Relaxed crystal structures

RbNbB2O6 (Pmn21), relaxed in r2SCAN:
{"group": "Pmn2_1", "cell": {"a": 7.482, "b": 3.971, "c": 9.47}, "sites": [["Rb", "2a", 0, 0.0463, 0], ["Nb", "2a", 0, 0.3231, 0.3962], ["B", "4b", 0.1652, 0.5171, 0.6837], ["O", "2a", 0, 0.548, 0.7516], ["O", "2a", 0, 0.8714, 0.3972], ["O", "4b", 0.1811, 0.3862, 0.5525], ["O", "4b", 0.1906, 0.368, 0.2556]]}

RbNbB2O6 (R-3m), relaxed in r2SCAN:
{"group": "R-3m", "cell": {"a": 5.148, "c": 17.193}, "sites": [["Rb", "3a", 0, 0, 0], ["Nb", "3b", 0, 0, 0.5], ["B", "6c", 0, 0, 0.2324], ["O", "18h", 0.1534, 0.8466, 0.2334]]}

Cs2Nb2B2O9 (Cm), relaxed in r2SCAN:
{"group": "Cm", "cell": {"a": 16.117, "b": 7.451, "c": 4.035, "beta": 90.15}, "sites": [["Cs", "2a", 0.45, 0, 0.5], ["Cs", "2a", 0.6964, 0, 0.5132], ["Nb", "2a", 0.0933, 0, 0.0848], ["Nb", "2a", 0.9094, 0, 0.9598], ["B", "4b", 0.2695, 0.1679, 0.0119], ["O", "2a", 0.1002, 0, 0.5271], ["O", "2a", 0.9015, 0, 0.5145], ["O", "2a", 0.308, 0, -0.0005], ["O", "4b", 0.0022, 0.1722, 0.0183], ["O", "4b", 0.1861, 0.1865, 1.0228], ["O", "4b", 0.3216, 0.3101, 0.0136]]}

RbNbB2O6 (P-1), relaxed in r2SCAN:
{"group": "P-1", "cell": {"a": 6.942, "b": 6.968, "c": 6.517, "alpha": 101.66, "beta": 112.92, "gamma": 94.27}, "sites": [["Rb", "2i", 0.7321, 0.7935, 0.3776], ["Nb", "2i", 0.8515, 0.1493, -0.005], ["B", "2i", 0.2625, 0.4757, 0.213], ["B", "2i", 0.513, 0.2204, 0.2185], ["O", "2i", 0.9811, 0.9555, 0.1698], ["O", "2i", 0.093, 0.3616, 0.208], ["O", "2i", 0.3965, 0.0591, 0.2266], ["O", "2i", 0.45, 0.4059, 0.2316], ["O", "2i", 0.2625, 0.6685, 0.2015], ["O", "2i", 0.6973, 0.2101, 0.1927]]}

RbNbB2O6 (Cm), relaxed in r2SCAN:
{"group": "Cm", "cell": {"a": 9.746, "b": 7.61, "c": 5.546, "beta": 130.97}, "sites": [["Rb", "2a", 0.507, 0, 0.366], ["Nb", "2a", 0.0734, 0, 0.2422], ["B", "4b", 0.7415, 0.1627, 0.1244], ["O", "2a", 0.2118, 0, 0.6492], ["O", "2a", 0.6677, 0, 0.1046], ["O", "4b", 0.877, 0.1704, 0.1151], ["O", "4b", 0.6751, 0.3094, 0.1567]]}

KNbB2O6 (Cc), relaxed in r2SCAN:
{"group": "Cc", "cell": {"a": 11.761, "b": 7.132, "c": 7.648, "beta": 124.11}, "sites": [["K", "4a", 0.62, -0.0284, 0.86], ["Nb", "4a", 0.0351, -0.0071, 0.0052], ["B", "4a", 0.3008, 0.2099, 0.3377], ["B", "4a", 0.3396, -0.1265, 0.3089], ["O", "4a", 0.0363, -0.076, 0.2832], ["O", "4a", 0.164, 0.2035, 0.1886], ["O", "4a", 0.2086, -0.164, 0.1521], ["O", "4a", 0.3835, 0.0502, 0.402], ["O", "4a", 0.3649, 0.3751, 0.4272], ["O", "4a", 0.4405, -0.257, 0.3853]]}

NaNbB2O6 (Cc), relaxed in r2SCAN:
{"group": "Cc", "cell": {"a": 11.181, "b": 7.241, "c": 7.861, "beta": 122.34}, "sites": [["Na", "4a", 0.575, -0.0335, 0.718], ["Nb", "4a", -0.0243, -0.0077, 0.087], ["B", "4a", 0.2379, 0.2153, 0.4059], ["B", "4a", 0.2846, -0.1185, 0.4057], ["O", "4a", -0.0234, -0.0421, 0.3658], ["O", "4a", 0.1031, 0.2057, 0.2442], ["O", "4a", 0.1568, -0.1594, 0.2426], ["O", "4a", 0.3247, 0.0606, 0.4813], ["O", "4a", 0.2927, 0.3817, 0.4944], ["O", "4a", 0.3862, -0.2477, 0.5103]]}

NaNbB2O6 (P21), relaxed in r2SCAN:
{"group": "P2_1", "cell": {"a": 7.273, "b": 8.719, "c": 3.988, "beta": 93.43}, "sites": [["Na", "2a", 0.7347, 0.578, 1.297], ["Nb", "2a", 0.721, 0.9436, 0.771], ["B", "2a", 0.974, 0.1978, 0.0533], ["B", "2a", 0.6431, 0.2569, 0.055], ["O", "2a", 0.7265, 0.9376, 0.3243], ["O", "2a", 0.9475, 0.0697, 0.8608], ["O", "2a", 0.5882, 0.1427, 0.8414], ["O", "2a", 0.8277, 0.2871, 0.1425], ["O", "2a", 0.1492, 0.2399, 0.1573], ["O", "2a", 0.5236, 0.3527, 0.1979]]}

LiNbB2O6 (P21), relaxed in r2SCAN:
{"group": "P2_1", "cell": {"a": 6.981, "b": 9.04, "c": 3.972, "beta": 92.08}, "sites": [["Li", "2a", 0.6733, 0.578, 0.1243], ["Nb", "2a", 0.7233, 0.9421, 0.8192], ["B", "2a", 0.9971, 0.1849, 0.0579], ["B", "2a", 0.6611, 0.2618, 0.0623], ["O", "2a", 0.7271, 0.9378, 0.3724], ["O", "2a", 0.9617, 0.0547, 0.8951], ["O", "2a", 0.5916, 0.1426, 0.8884], ["O", "2a", 0.8517, 0.2728, 0.1664], ["O", "2a", 0.1826, 0.2322, 0.1051], ["O", "2a", 0.5509, 0.3806, 0.1393]]}
